Relaxed crystal structures

CsAt (Pm-3m), relaxed in r2SCAN+rVV10:
{"group": "Pm-3m", "cell": {"a": 4.64}, "sites": [["Cs", "1a", 0, 0, 0], ["At", "1b", 0.5, 0.5, 0.5]]}

FrAt (Pm-3m), relaxed in r2SCAN+rVV10:
{"group": "Pm-3m", "cell": {"a": 4.71}, "sites": [["Fr", "1a", 0, 0, 0], ["At", "1b", 0.5, 0.5, 0.5]]}

RbAt (Pm-3m), relaxed in r2SCAN+rVV10:
{"group": "Pm-3m", "cell": {"a": 4.479}, "sites": [["Rb", "1a", 0, 0, 0], ["At", "1b", 0.5, 0.5, 0.5]]}
